Relaxed surfaces of Sr3Ti2O7 (I4/mmm)

Miller indices refer to the conventional cell with roughly a = 3.9 Å, c = 20.4 Å. A slab's termination, or an adsorbate's site, needn't be the most stable one. Unless it was free, the lattice is the bulk crystal's, which may come from another functional.

A (101) slab (42 O, 18 Sr and 12 Ti atoms), relaxed in r2SCAN:
72
Lattice="7.8051 0 0 -1.9513 10.3567 0 0 0 26.898" pbc="T T F"
Sr -0.007 10.097 7.946
O 0.138 1.765 8.065
O 3.758 1.771 8.063
Sr 5.857 3.288 8.559
Sr 1.944 3.364 8.675
O -0.012 7.779 8.857
O 1.926 5.745 9.117
O 5.868 5.709 9.084
Ti 5.855 7.536 9.34
O 3.903 7.684 9.261
Ti 1.963 7.564 9.353
O 1.875 9.639 9.443
O 5.919 9.635 9.454
Ti -0.039 1.162 9.789
Ti 3.934 1.172 9.786
O 1.949 1.184 10.019
O 5.85 1.224 9.99
O -0.02 3.154 10.404
O 3.917 3.158 10.398
Sr -0.004 5.54 10.906
Sr 3.912 5.552 10.893
O 5.967 7.433 11.128
O 1.842 7.461 11.139
Sr 3.906 9.27 11.434
Sr -0.002 9.289 11.553
O 0 0.766 11.886
O 3.898 0.769 11.888
Sr 1.952 2.568 12.187
Sr 5.85 2.588 12.179
O 1.959 5.054 12.687
O 5.847 5.053 12.702
O 3.904 7.003 13.026
O 0 6.97 13.106
Ti 1.942 6.942 13.191
Ti 5.867 6.94 13.194
O 1.951 8.886 13.449
O 5.854 8.886 13.449
Ti -0.013 0.476 13.704
Ti 3.912 0.474 13.707
O 5.854 0.446 13.792
O 1.95 0.412 13.872
O 0.007 2.362 14.196
O 3.895 2.362 14.211
Sr 0.003 4.828 14.719
Sr 3.902 4.848 14.711
O 1.955 6.646 15.01
O 5.853 6.65 15.012
Sr 3.905 8.484 15.345
Sr -0.003 8.502 15.464
O 2.061 10.311 15.759
O 5.741 10.34 15.77
Sr 1.942 1.864 16.005
Sr 5.858 1.876 15.992
O 1.936 4.257 16.5
O 5.874 4.261 16.494
O 0.004 6.192 16.908
O 3.904 6.231 16.879
Ti 1.92 6.243 17.112
Ti 5.893 6.254 17.109
O 5.789 8.137 17.444
O 2.027 8.134 17.455
Ti 1.939 10.208 17.545
O 0 10.089 17.637
Ti 5.853 10.236 17.558
O -0.014 1.707 17.814
O 3.928 1.671 17.781
O 3.914 9.993 18.041
Sr 3.91 4.052 18.223
Sr -0.003 4.127 18.339
O 2.096 5.644 18.835
O 5.715 5.651 18.833
Sr 3.91 7.675 18.952

A (314) slab (63 O, 27 Sr and 18 Ti atoms), relaxed in r2SCAN:
108
Lattice="10.5389 0 0 1.4451 12.2561 0 0 0 25.9304" pbc="T T F"
O 8.011 10.893 6.701
Ti 8.967 10.002 7.795
O 10.868 10.343 7.803
Sr 5.686 0.537 8.127
O 1.782 5.253 8.056
Sr 3.665 6.946 8.074
O 8.345 8.306 8.276
O 3.493 0.971 8.38
O 7.705 2.099 8.366
Sr 9.733 3.696 8.397
O 3.628 9.451 8.601
O 6.002 6.859 8.674
Ti 1.8 9.606 8.737
Sr 2.927 3.098 8.996
Ti 7.829 6.577 9.032
O 0.626 1.768 9.238
O 9.816 6.115 9.204
O 1.412 7.926 9.17
O 7.612 4.707 9.349
O 8.444 10.829 9.361
Sr 9.066 0.249 9.559
Ti 1.156 5.915 9.608
Sr 6.187 9.228 9.664
O 5.287 3.179 9.79
Ti 7.104 2.891 9.892
Sr 3.763 12.113 9.998
O 3.097 6.058 10.306
O 1.621 10.47 10.292
O 0.848 4.236 10.424
O 6.814 1.039 10.699
O 9.083 2.72 10.655
O 7.679 7.111 10.735
Sr 9.783 8.715 10.735
O 6.039 11.509 10.829
Sr 5.452 5.542 10.873
Ti 0.472 2.36 10.971
Ti 7.876 11.536 11.308
O 2.352 2.175 11.476
Sr 2.867 8.291 11.519
O 11.29 6.705 11.634
O 10.592 0.618 11.686
O 9.841 11.219 11.702
Sr 9.097 5.061 11.774
O 7.629 9.601 11.807
O 6.875 3.611 11.915
Sr 4.756 1.923 12.036
O 5.306 8.098 11.997
Ti 11.748 11.067 12.339
Sr 2.182 4.688 12.608
Ti 7.172 7.924 12.583
O 3.066 10.775 12.726
O 11.363 9.19 12.753
O 10.635 3.154 12.884
Sr 8.371 1.498 12.965
O 9.094 7.626 12.965
O 7.552 12.098 13.046
O 4.583 4.477 13.205
O 6.824 6.063 13.178
Ti 11.016 7.329 13.347
Sr 5.467 10.564 13.323
Ti 6.439 4.185 13.592
Sr 1.447 1.073 13.894
O 2.343 7.154 13.933
O 11.312 11.642 14.015
O 10.559 5.651 14.124
O 6.15 2.379 14.244
O 8.347 4.033 14.229
Sr 9.09 10.192 14.156
O 6.898 8.548 14.297
Sr 4.782 6.962 14.412
O 3.852 0.821 14.455
Ti 10.312 3.716 14.623
Ti 5.732 0.636 14.96
O 1.61 3.743 15.101
Sr 2.197 9.711 15.057
O 9.929 1.957 15.231
Sr 8.404 6.537 15.195
O 10.508 8.141 15.195
O 7.659 0.276 15.276
O 6.801 11.017 15.506
O 6.028 4.782 15.638
O 4.552 9.195 15.624
Sr 3.886 3.14 15.932
Ti 9.638 0.105 16.038
O 2.362 12.074 16.14
Sr 1.462 6.025 16.266
Ti 6.493 9.337 16.323
Sr 7.677 2.748 16.371
O 9.743 4.424 16.569
O 10.576 10.546 16.581
O 5.577 1.229 16.693
O 8.371 9.138 16.727
O 6.237 7.327 16.761
Ti 10.358 8.675 16.898
Sr 4.722 12.154 16.934
Ti 5.849 5.646 17.193
O 4.021 5.801 17.329
O 1.647 8.393 17.256
Sr 8.455 11.556 17.534
O 9.038 0.898 17.564
O 2.711 2.026 17.55
O 9.843 6.946 17.655
Sr 0.518 2.459 17.804
Sr 3.984 8.307 17.856
O 5.867 9.999 17.874
O 7.32 4.91 18.127
Ti 9.221 5.25 18.136
O 10.176 4.359 19.229

A (211) slab (84 O, 36 Sr and 24 Ti atoms), relaxed in r2SCAN:
144
Lattice="10.5389 0 0 -4.3354 16.9057 0 0 0 25.8333" pbc="T T F"
O -1.755 12.751 7.071
Sr -3.244 14.562 7.744
O 8.187 1.233 7.944
O 2.908 3.949 7.977
O 6.232 9.781 8.042
Sr 5.372 4.862 8.215
Sr 3.378 13.451 8.174
O -0.522 3.251 8.279
O 5.741 12.909 8.349
Ti -0.711 12.642 8.449
O 1.119 12.714 8.369
O 0.1 8.397 8.505
Ti 1.162 3.997 8.578
O -2.15 16.724 8.555
Ti 8.056 2.762 8.737
O 6.581 6.988 8.671
O 4.722 15.499 8.739
Ti 5.576 11.177 8.85
O 6.045 2.614 8.924
O 3.771 11.002 9.102
Sr 3.676 1.83 9.16
Sr -2.208 9.158 9.196
Sr 1.456 10.315 9.239
O 0.867 5.577 9.361
O -1.278 14.092 9.438
Sr 0.003 0.884 9.455
O 7.647 4.636 9.469
Sr 6.978 0.049 9.727
Sr 4.746 8.322 9.702
O -0.932 11.303 9.735
Ti 0.473 7.437 9.912
O 1.513 2.999 10.062
O 2.353 7.843 10.147
Ti -1.571 15.915 10.098
O 0.236 16.407 10.144
Ti 7.261 6.315 10.172
O -1.48 6.921 10.301
O -3.589 15.125 10.289
O 8.391 2.167 10.44
Ti 5.083 14.952 10.426
O 5.217 5.716 10.595
O 6.161 10.95 10.591
O 3.275 14.115 10.562
Sr 2.86 5.311 10.958
Sr 0.825 13.781 10.955
O 2.198 0.554 11.115
O 0.079 9.022 11.114
Sr -0.768 4.401 11.167
O 6.754 8.145 11.19
Sr -2.801 12.831 11.258
O 4.717 16.508 11.304
Sr 6.213 3.409 11.426
O 1.561 11.281 11.624
Sr 3.995 11.819 11.626
O 3.791 2.752 11.661
O 0.736 6.487 11.946
Ti -0.316 10.697 11.926
O 0.007 1.846 12.029
Ti 1.951 2.237 11.967
O -1.329 15.063 11.996
O -2.193 10.267 12.069
O 7.562 5.506 12.169
Ti 6.456 9.714 12.213
O 5.448 13.843 12.163
O 6.785 0.825 12.333
Ti 8.691 1.338 12.304
O 4.519 9.347 12.329
Sr 2.114 8.637 12.55
O -0.664 12.501 12.525
Sr 4.353 0.252 12.719
O 1.533 3.997 12.731
Sr -1.512 7.726 12.788
Sr -3.546 16.201 13.045
O 8.284 3.025 13.102
Sr 5.463 6.77 13.114
O 6.145 11.427 13.309
Sr 3.367 15.29 13.283
Ti 1.126 5.683 13.529
O 3.032 6.197 13.5
O 0.962 14.581 13.504
Ti -0.975 14.213 13.62
O 2.255 1.515 13.664
O 0.033 10.085 13.671
O -0.729 5.176 13.804
O 6.81 8.864 13.837
O -2.865 13.661 13.764
O 9.08 0.535 13.888
Ti 7.865 4.785 13.866
Ti 5.797 13.231 13.907
O 6.025 4.269 14.172
Sr 1.486 12.108 14.207
O 3.92 12.646 14.21
Sr 3.603 3.613 14.408
O 0.764 7.419 14.53
Sr -2.257 11.096 14.575
O -1.273 15.783 14.643
Sr 0.045 2.62 14.666
O 7.618 6.467 14.719
O 5.402 14.905 14.72
Sr 6.957 1.71 14.875
Sr 4.656 10.146 14.878
O 4.6 1.306 15.238
O -0.68 12.977 15.242
O 2.206 9.813 15.271
O 1.425 4.855 15.393
Ti 0.398 8.975 15.407
O 0.758 0.101 15.532
O -1.469 8.803 15.545
Ti 2.556 0.706 15.661
O 5.245 7.52 15.69
Ti 7.052 8.013 15.735
O 3.128 16.085 15.686
O 8.303 4.023 15.772
Ti 5.008 16.49 15.921
Sr 2.838 6.972 16.106
O 6.413 12.624 16.099
Sr 0.735 15.606 16.132
O 2.169 2.386 16.364
Sr -0.725 6.138 16.379
O 6.759 9.835 16.395
O 8.949 1.444 16.472
Sr 4.025 13.613 16.594
Sr -2.85 14.769 16.637
Sr 6.141 5.192 16.673
O 1.71 12.926 16.731
O 3.771 4.408 16.909
Ti -0.095 12.751 16.983
Ti 1.761 4.259 17.096
O 0.759 8.428 17.094
O 3.235 0.033 17.163
Ti 8.654 3.025 17.255
O 7.631 7.204 17.278
O 5.38 15.531 17.329
Ti 6.192 11.285 17.384
O -0.26 11.018 17.484
O 4.362 11.213 17.464
Sr 4.444 2.16 17.618
O -0.201 3.771 17.554
Sr 2.103 10.477 17.659
O -0.751 14.147 17.791
O 6.908 3.072 17.856
O 1.63 5.788 17.889
Sr -1.814 9.365 18.089
O 7.236 11.177 18.762

A (310) slab (63 O, 27 Sr and 18 Ti atoms), relaxed in r2SCAN:
108
Lattice="11.8966 0 0 5.4956 10.5512 0 0 0 26.5069" pbc="T T F"
O 8.112 3.413 7.527
O 10.783 5.16 7.605
O 16.22 8.713 7.768
Ti 8.072 1.968 8.455
Ti 11.988 4.282 8.475
Sr 3.565 6.546 8.466
O 6.413 1.222 8.61
Sr 6.654 8.379 8.561
Sr 10.004 10.43 8.555
O 12.55 2.47 8.731
O 13.426 5.357 8.716
O 9.37 0.652 8.808
O 9.353 7.925 8.838
O 6.033 5.847 8.933
Sr 8.766 5.212 9.105
Ti 15.68 9.55 9.235
O 3.358 1.895 9.523
O 5.585 10.451 9.533
Sr 11.916 7.227 9.554
O 14.086 8.486 9.62
Ti 1.581 1.122 9.659
Sr 5.454 3.321 9.668
O 8.086 9.974 9.992
O 8.129 2.739 10.149
O 11.231 4.485 10.155
O 4.808 7.915 10.272
Ti 9.095 8.312 10.628
Ti 5.738 6.304 10.713
O 10.792 9.424 10.701
Sr 7.427 0.106 10.83
Sr 10.596 2.059 10.836
O 4.07 5.28 10.823
O 7.414 7.395 10.807
Sr 13.856 4.096 10.952
O 10.054 6.787 11.286
O 1.304 1.596 11.366
O 6.721 4.765 11.444
O 15.411 10.13 11.377
O 12.685 6.243 11.885
Sr 14.853 7.567 11.934
Sr 3.834 0.86 12.018
O 5.983 2.161 11.954
Sr 6.114 9.46 11.977
Ti 7.661 3.236 12.09
O 9.345 4.196 12.118
Ti 10.996 5.244 12.058
O 8.793 8.972 12.597
O 8.619 1.611 12.672
O 11.978 3.674 12.694
O 5.428 6.822 12.714
Ti 15.087 10.549 13.124
Sr 11.227 8.272 13.194
O 13.374 9.559 13.233
O 11.256 1.055 13.253
O 2.738 3.103 13.274
Sr 4.885 4.389 13.313
Sr 8.056 6.331 13.253
Ti 12.921 2.112 13.383
O 1.998 0.5 13.835
O 10.684 5.839 13.792
O 16.03 8.988 13.813
O 7.319 3.689 13.91
Ti 5.115 7.417 14.449
O 6.767 8.466 14.389
Ti 8.451 9.425 14.416
Sr 6.782 1.25 14.489
Sr 9.998 3.201 14.529
Sr 13.156 5.094 14.573
O 3.427 6.419 14.622
O 10.128 10.5 14.553
O 9.313 0.514 15.141
O 12.598 2.531 15.13
O 9.391 7.896 15.063
O 6.058 5.875 15.221
Sr 14.152 8.565 15.554
Sr 11.917 0.051 15.671
Sr 3.19 2.004 15.677
O 8.698 5.267 15.7
O 12.042 7.381 15.684
O 5.32 3.237 15.806
Ti 10.374 6.357 15.793
Ti 7.017 4.349 15.878
O 11.304 4.746 16.235
O 4.881 8.176 16.352
O 7.983 9.922 16.358
O 8.025 2.688 16.515
Ti 9.035 0.988 16.848
Sr 10.658 9.34 16.839
O 13.923 4.175 16.887
O 7.258 0.215 16.984
O 10.527 2.21 16.974
Sr 4.196 5.434 16.953
Ti 12.328 3.112 17.272
Sr 7.346 7.449 17.401
O 10.079 6.814 17.574
O 1.247 1.458 17.699
O 6.759 4.736 17.668
O 14.582 7.304 17.791
O 15.458 10.192 17.776
O 4.204 0.888 17.897
Sr 9.458 4.283 17.946
Sr 6.108 2.231 17.952
Sr 12.547 6.115 18.041
Ti 16.02 8.38 18.032
Ti 2.544 0.142 18.052
O 11.788 3.949 18.739
O 5.328 7.502 18.902
O 8 9.248 18.98
